Relaxed crystal structures

LiIrO3 (Cmcm), no spin, relaxed in r2SCAN:
{"group": "Cmcm", "cell": {"a": 3.027, "b": 9.419, "c": 7.067}, "sites": [["Li", "4c", 0, 0.2647, 0.25], ["Ir", "4a", 0, 0, 0], ["O", "4c", 0, 0.9118, 0.25], ["O", "8f", 0, 0.3777, 0.5655]]}

LiIrO3 (Pmma), no spin, relaxed in r2SCAN:
{"group": "Pmma", "cell": {"a": 7.056, "b": 3.077, "c": 4.739}, "sites": [["Li", "2e", 0.25, 0, 0.4542], ["Ir", "2b", 0, 0.5, 0], ["O", "2f", 0.25, 0.5, 0.1865], ["O", "4i", 0.0696, 0, 0.7681]]}
